Relaxed structures: amorphous SiO2/HfO2 with an oxide layer of 75% Ti and 25% B

Each slab has the added oxide between SiO2 below and HfO2 above. Learned potentials melted, quenched and relaxed it. DFT then relaxed only its middle, for up to 12 steps.

A slab (B2Hf24O111Si24Ti6), relaxed in r2SCAN:
167
Lattice="10.5 0 0 0 10.5 0 0 0 29" pbc="T T F"
O 8.124 0.929 5.323
O 9.106 3.44 5.523
O 7.974 6.078 5.467
O 7.489 8.835 5.54
O 5.513 0.102 5.636
O 0.269 1.223 5.595
Si 9.298 1.867 5.961
Si 7.098 10.354 5.984
O 2.879 0.58 6.135
O 4.642 2.486 6.228
Si 8.251 4.642 6.245
Si 7.268 7.373 6.22
O 5.643 7.14 6.26
O 6.774 4.021 6.445
O 1.047 9.253 6.399
Si 1.318 0.357 6.515
Si 4.408 0.924 6.519
O 4.247 4.987 6.482
O 2.831 7.26 6.579
Si 5.257 3.793 6.914
Si 4.265 6.544 6.902
Si 1.547 7.996 7.306
O 7.22 0.104 7.596
O 9.171 1.807 7.581
O 9.016 5.047 7.634
O 0.276 7.023 7.588
O 8.074 7.434 7.654
O 4.71 0.629 8.109
O 1.049 0.831 8.052
Si 9.333 6.546 8.208
O 5.75 8.758 8.413
O 5.366 3.629 8.527
O 4.401 6.579 8.524
Si 6.03 10.327 8.65
Si 10.263 1.562 8.733
O 2.059 8.61 8.713
O 2.837 3.448 9.086
O 0.242 2.882 9.482
Si 4.926 7.849 9.491
O 9.444 0.578 9.703
Si 4.341 3.543 9.767
O 9.195 6.204 9.754
O 6.776 0.018 10.104
Si 1.595 3.426 10.129
Si 2.21 8.676 10.317
O 3.838 8.78 10.328
O 1.316 4.92 10.577
Si 8.186 0.634 10.711
O 5.023 2.36 10.693
O 5.969 7.562 10.694
O 4.195 4.782 10.855
O 9.537 8.349 10.882
O 1.207 9.802 10.987
O 7.734 2.142 11.078
O 1.91 7.323 11.144
Si 9.117 6.83 11.216
O 2.111 2.533 11.387
Si 6.308 2.577 11.687
Si 1.259 5.994 11.749
Si 10.257 9.497 11.767
O 6.388 4.161 12.024
O 7.787 6.577 12.046
O 8.927 10.451 11.998
O 10.219 6.166 12.161
Si 6.368 7.305 12.25
Si 4.946 4.857 12.303
B 1.573 2.151 12.564
O 0.326 1.732 12.815
O 5.175 6.357 12.806
O 6.088 1.863 13.125
O 1.879 5.502 13.15
O 0.2 8.868 13.195
O 4.258 4.053 13.532
O 6.644 8.328 13.488
O 2.312 2.243 13.77
O 0.064 4.025 14.591
Si 1.053 5.309 14.569
Hf 0.378 2.077 14.844
Ti 6.389 2.369 14.849
Ti 3.306 3.384 14.905
Ti 0.092 8.519 14.949
O 0.303 6.671 15.01
O 10.127 0.117 15.058
O 7.318 0.873 15.341
Ti 7.003 7.888 15.272
O 7.247 3.796 15.467
O 2.365 4.847 15.49
O 7.211 6.162 15.541
O 4.83 2.688 15.84
O 8.803 8.609 15.948
O 1.602 8.819 15.859
Ti 8.731 0.267 16.221
O 1.854 2.371 16.175
O 5.589 8.452 16.167
B 7.194 4.975 16.355
O 9.515 2.004 16.603
O 6.103 4.945 17.36
O 8.352 4.919 17.364
Hf 1.854 8.629 17.785
O 3.63 9.71 17.823
O 0.011 9.837 17.797
O 7.718 10.126 17.761
Ti 8.896 3.195 17.947
O 3.59 4.385 17.866
O 3.669 1.896 17.962
O 7.178 2.373 17.953
Hf 2.025 3.149 17.983
Hf 5.276 3.101 18.032
O 0.169 3.985 18.026
O 7.154 7.509 18.008
Hf 5.172 8.288 18.128
O 0.392 7.213 18.243
O 3.302 7.222 18.22
Hf 8.965 8.338 18.256
Hf 7.131 5.748 19.158
Hf 3.694 0.495 19.346
Hf 10.45 5.536 19.349
Hf 7.247 0.727 19.37
O 1.696 1.707 19.389
O 9.104 1.722 19.361
Hf 3.769 5.644 19.385
Hf 0.147 0.451 19.455
O 5.444 1.631 19.588
O 5.404 6.833 19.584
O 8.859 6.818 19.636
O 5.467 9.631 19.69
O 5.413 4.315 19.779
O 8.774 4.307 19.776
O 1.883 4.717 19.797
O 1.862 9.592 19.772
O 8.921 9.608 19.885
O 0.137 0.259 21.472
O 3.637 0.266 21.468
O 7.137 0.266 21.47
O 0.141 5.509 21.475
O 3.638 5.517 21.473
O 7.137 5.519 21.476
O 0.139 2.983 21.666
O 3.638 2.991 21.669
O 7.141 2.992 21.663
O 0.138 8.233 21.657
O 3.639 8.24 21.67
O 7.137 8.24 21.669
Hf 1.887 9.353 21.95
Hf 1.888 4.105 21.958
Hf 5.389 4.109 21.954
Hf 8.892 4.107 21.957
Hf 5.387 9.357 21.956
Hf 8.889 9.355 21.951
Hf 0.137 1.516 23.057
Hf 3.637 1.518 23.054
Hf 7.138 1.522 23.053
Hf 0.138 6.771 23.055
Hf 3.637 6.768 23.059
Hf 7.137 6.772 23.06
O 1.886 0.223 23.422
O 5.385 0.228 23.425
O 8.887 0.226 23.424
O 1.89 5.476 23.429
O 5.386 5.478 23.428
O 8.888 5.478 23.428
O 1.886 2.665 23.486
O 5.39 2.669 23.478
O 8.888 2.668 23.483
O 1.883 7.918 23.481
O 5.388 7.92 23.487
O 8.892 7.92 23.48

A slab (B2Hf24O111Si24Ti6), relaxed in r2SCAN:
167
Lattice="10.5 0 0 0 10.5 0 0 0 29" pbc="T T F"
O 4.651 5.591 5.329
O 7.371 4.934 5.357
O 6.246 7.569 5.543
O 1.428 1.684 5.604
O 9.384 2.866 5.598
O 2.756 3.813 5.565
Si 6.162 5.963 5.846
O 9.777 0.232 5.868
O 4.251 1.66 6.031
Si 3.29 5.213 6.147
Si 10.389 1.69 6.172
O 6.855 2.518 6.208
Si 8.045 3.649 6.185
O 2.093 6.323 6.16
O 6.211 10.37 6.169
Si 2.782 2.344 6.253
O 8.3 8.687 6.317
O 0.492 8.458 6.507
Si 6.706 8.83 6.489
Si 5.757 1.38 6.644
Si 9.676 9.382 6.752
Si 1.117 7.121 7.198
O 6.214 5.723 7.451
O 8.59 4.231 7.625
O 3.717 4.89 7.677
O 10.267 6.33 7.684
O 10.495 1.789 7.804
O 2.528 2.356 7.871
O 6.161 8.542 7.986
O 5.701 1.542 8.257
O 9.468 9.701 8.323
O 0.676 4.146 8.489
Si 9.78 4.975 8.45
Si 5.046 5.304 8.483
O 2.06 7.514 8.469
Si 1.121 2.605 8.645
Si 6.073 10.39 8.883
O 7.571 0.173 9.345
O 4.446 6.623 9.268
O 5.515 4.223 9.603
Si 2.998 7.159 9.733
Si 8.715 9.583 9.693
O 9.306 5.479 9.866
O 8.111 8.118 10.073
O 0.913 2.279 10.246
O 5.359 10.103 10.294
O 3.01 8.443 10.768
O 2.249 6.207 10.872
O 6.384 6.151 11.013
O 9.533 10.105 10.976
Si 6.188 4.525 11.057
O 7.724 3.983 11.158
Si 8.991 4.969 11.342
Si 7.405 7.331 11.304
Si 0.463 2.678 11.77
Si 6.005 9.963 11.798
O 10.242 4.164 11.934
Si 2.231 7.519 11.921
O 8.687 6.479 12.061
O 6.557 8.452 12.101
O 7.315 0.395 12.171
O 0.708 7.994 12.231
Si 8.961 0.286 12.333
O 9.677 1.771 12.411
O 5.429 4.002 12.375
O 4.7 10.223 12.694
O 1.681 2.644 12.773
O 3.17 7.332 13.215
Ti 9.825 7.749 13.471
O 9.424 9.863 13.604
O 7.798 4.21 13.874
Si 4.231 0.234 14.139
Ti 6.023 4.244 14.15
O 8.073 7.593 14.27
O 2.879 1.069 14.394
O 0.283 6.821 14.506
O 5.472 1.149 14.604
Ti 2.024 2.853 14.64
O 5.512 5.834 14.556
Hf 9.252 3.081 14.698
O 0.506 4.018 14.796
O 2.955 4.319 14.872
Hf 4.267 7.444 14.856
O 8.019 1.458 15.067
O 3.808 9.476 15.079
O 0.121 1.493 15.163
B 7.435 8.275 15.231
Ti 9.565 0.067 15.59
Si 6.525 1.596 15.74
Hf 1.458 5.606 15.736
O 6.119 8.199 15.688
O 6.187 3.218 15.912
O 8.104 9.213 15.989
O 2.885 6.959 16.054
O 0.386 9.416 16.091
Hf 2.485 0.258 16.441
O 8.91 3.796 16.472
O 2.544 2.294 16.6
O 10.194 5.83 16.838
B 9.099 5.07 16.932
O 6.441 0.738 17.057
O 9.075 0.338 17.525
O 4.029 10.478 17.545
O 1.853 4.804 17.596
O 7.976 5.557 17.614
Hf 6.652 9.263 17.663
O 4.606 5.071 17.791
O 1.288 0.038 18.038
Hf 6.428 4.07 17.987
Ti 3.229 3.596 18.13
Hf 10.2 9.155 18.13
O 4.922 2.701 18.422
O 5.533 7.879 18.477
O 8.239 8.35 18.52
O 7.511 2.795 18.95
O 2.742 7.27 19.131
O 10.43 7.431 19.098
Hf 4.558 0.853 19.259
Hf 8.581 1.254 19.305
O 2.701 2.247 19.299
Hf 1.308 5.933 19.28
Hf 4.51 6.448 19.295
O 10.327 2.171 19.402
Hf 8.5 6.462 19.39
Ti 1.286 1.104 19.568
O 6.456 10.422 19.555
O 6.545 5.321 19.707
O 3.029 4.774 19.828
O 9.921 5.093 19.822
O 10.055 10.165 19.871
O 2.974 10.344 19.96
O 1.262 0.936 21.463
O 4.756 0.934 21.457
O 8.265 0.937 21.456
O 1.262 6.184 21.46
O 4.759 6.185 21.46
O 8.263 6.188 21.457
O 4.757 3.664 21.649
O 1.26 3.662 21.654
O 8.259 3.666 21.65
O 1.262 8.911 21.651
O 4.758 8.913 21.656
O 8.262 8.917 21.652
Hf 3.008 4.783 21.945
Hf 6.508 4.782 21.943
Hf 10.009 4.782 21.943
Hf 3.009 10.032 21.949
Hf 6.51 10.031 21.943
Hf 10.013 10.033 21.944
Hf 1.259 2.198 23.045
Hf 4.758 2.197 23.039
Hf 8.259 2.196 23.038
Hf 1.26 7.447 23.043
Hf 4.759 7.446 23.044
Hf 8.261 7.449 23.04
O 3.011 0.909 23.418
O 6.511 0.907 23.409
O 10.01 0.908 23.415
O 3.009 6.157 23.415
O 6.511 6.158 23.412
O 10.01 6.159 23.412
O 3.009 3.35 23.471
O 6.506 3.347 23.465
O 10.007 3.349 23.469
O 3.008 8.599 23.476
O 6.51 8.598 23.468
O 10.01 8.601 23.469

A slab (B2Hf24O111Si24Ti6), relaxed in r2SCAN:
167
Lattice="10.5 0 0 0 10.5 0 0 0 29" pbc="T T F"
O 0.847 8.879 5.245
O 0.932 1.259 5.46
O 0.265 6.257 5.572
O 2.784 7.264 5.587
Si 1.23 7.497 6.015
Si 0.783 10.255 6.096
O 1.045 3.868 6.165
O 8.918 4.305 6.234
O 5.348 8.243 6.197
O 4.71 5.647 6.325
Si 4.135 7.156 6.444
Si 10.377 4.962 6.479
Si 1.398 2.364 6.59
O 9.794 10.191 6.692
O 8.168 1.87 6.816
O 2.973 2.084 6.891
O 4.761 0.127 6.981
O 6.418 3.913 7.012
O 2.071 10.156 7.114
Si 7.937 3.423 7.189
O 7.31 9.97 7.197
Si 5.804 9.42 7.265
Si 8.584 0.428 7.439
Si 3.33 0.616 7.521
Si 5.347 4.935 7.641
O 1.03 7.616 7.644
O 0.608 2.029 7.971
O 10.328 5.417 8.041
O 3.703 7.353 8.003
O 4.253 4.157 8.55
O 5.888 6.121 8.663
O 8.192 3.64 8.762
Si 0.256 6.779 8.809
O 5.713 8.797 8.769
O 9.165 0.664 8.961
O 3.46 0.611 9.128
Si 4.938 7.411 9.059
Si 0.011 1.423 9.339
O 9.476 7.493 9.635
O 1.331 6.312 9.918
O 2.7 2.854 10.043
O 1.121 0.564 10.107
Si 4.161 3.559 10.051
Si 8.914 3.628 10.234
Si 2.579 1.257 10.322
O 5.35 2.462 10.385
O 10.099 2.557 10.366
O 4.391 7.462 10.546
O 9.761 4.917 10.747
O 7.734 3.159 11.241
Si 0.607 5.72 11.25
O 4.264 4.637 11.26
Si 9.079 7.544 11.261
O 6.942 0.561 11.479
Si 6.513 2.127 11.47
O 8.383 8.929 11.762
O 2.906 1.185 11.888
O 8.096 6.374 11.925
O 0.016 7.114 11.946
O 1.705 4.841 12.013
Si 4.293 8.181 11.981
O 3.093 9.218 12.169
O 5.747 8.825 12.338
Si 7.093 9.727 12.416
Ti 3.348 5.09 12.765
O 5.992 2.32 13.014
O 3.951 6.896 12.96
Ti 2.459 0.146 13.307
Si 8.543 5.739 13.358
O 10.075 5.167 13.64
O 7.676 4.425 13.783
O 3.95 3.775 13.975
O 7.276 10.139 13.995
O 0.965 1.003 14.159
O 3.772 1.006 14.31
O 2.127 5.855 14.291
O 8.354 6.96 14.419
Ti 5.028 2.466 14.458
O 2.671 9.133 14.723
Si 0.704 5.272 14.825
Ti 3.347 7.234 14.991
O 9.089 2.468 15.198
Si 7.953 3.621 15.181
O 4.933 6.186 15.253
B 6.997 10.415 15.317
O 0.965 3.755 15.4
Ti 0.438 2.022 15.591
O 4.951 8.433 15.574
O 5.759 0.518 15.749
O 6.438 3.185 15.737
B 5.625 7.228 15.745
O 0.114 6.388 15.885
Hf 3.815 10.184 15.953
Ti 8.724 6.576 16.155
O 8.332 4.771 16.303
O 7.802 10.242 16.387
O 2.197 1.01 16.487
O 6.788 7.134 16.468
O 2.678 6.949 16.575
O 0.013 1.643 17.628
O 3.172 9.44 17.73
O 8.895 7.402 17.823
O 5.141 2.025 17.881
Hf 1.253 7.132 17.935
Hf 6.67 0.452 17.982
Hf 6.359 3.796 17.957
O 5.21 5.532 18.022
O 0.411 9.014 17.969
Hf 1.455 0.207 18.181
O 5.851 9.019 18.221
O 0.445 5.427 18.253
O 7.712 2.334 18.353
Hf 6.721 7.061 18.553
O 7.63 5.143 18.808
O 8.212 0.012 19.19
Hf 9.429 1.888 19.341
O 2.928 3.779 19.32
O 2.832 7.175 19.256
Hf 4.221 9.1 19.45
Hf 3.901 5.485 19.544
Hf 9.464 5.597 19.523
Hf 9.383 8.878 19.481
O 2.83 0.504 19.617
Hf 4.018 2.138 19.571
O 0.139 0.268 19.937
O 5.396 0.33 19.922
O 5.474 3.723 19.925
O 10.085 3.688 19.962
O 0.179 7.303 19.993
O 5.267 7.267 20.007
O 8.016 7.46 20.032
O 4.208 2.033 21.619
O 9.456 2.031 21.615
O 4.204 5.525 21.621
O 9.453 5.525 21.622
O 4.207 9.024 21.622
O 9.455 9.022 21.62
O 1.481 2.028 21.815
O 6.732 2.026 21.811
O 1.479 5.527 21.824
O 6.73 5.525 21.818
O 1.481 9.024 21.818
O 6.731 9.025 21.815
Hf 0.369 0.276 22.102
Hf 5.619 0.276 22.104
Hf 0.366 3.776 22.108
Hf 5.615 3.775 22.103
Hf 0.366 7.276 22.111
Hf 5.616 7.274 22.105
Hf 2.953 2.027 23.203
Hf 8.203 2.027 23.199
Hf 2.952 5.525 23.207
Hf 8.201 5.524 23.206
Hf 2.952 9.024 23.206
Hf 8.201 9.024 23.203
O 1.806 0.277 23.629
O 4.246 0.278 23.574
O 7.056 0.278 23.628
O 9.495 0.278 23.569
O 1.803 3.774 23.634
O 4.244 3.775 23.577
O 7.054 3.774 23.628
O 9.495 3.775 23.579
O 1.803 7.278 23.638
O 4.243 7.275 23.576
O 7.053 7.276 23.631
O 9.493 7.276 23.581
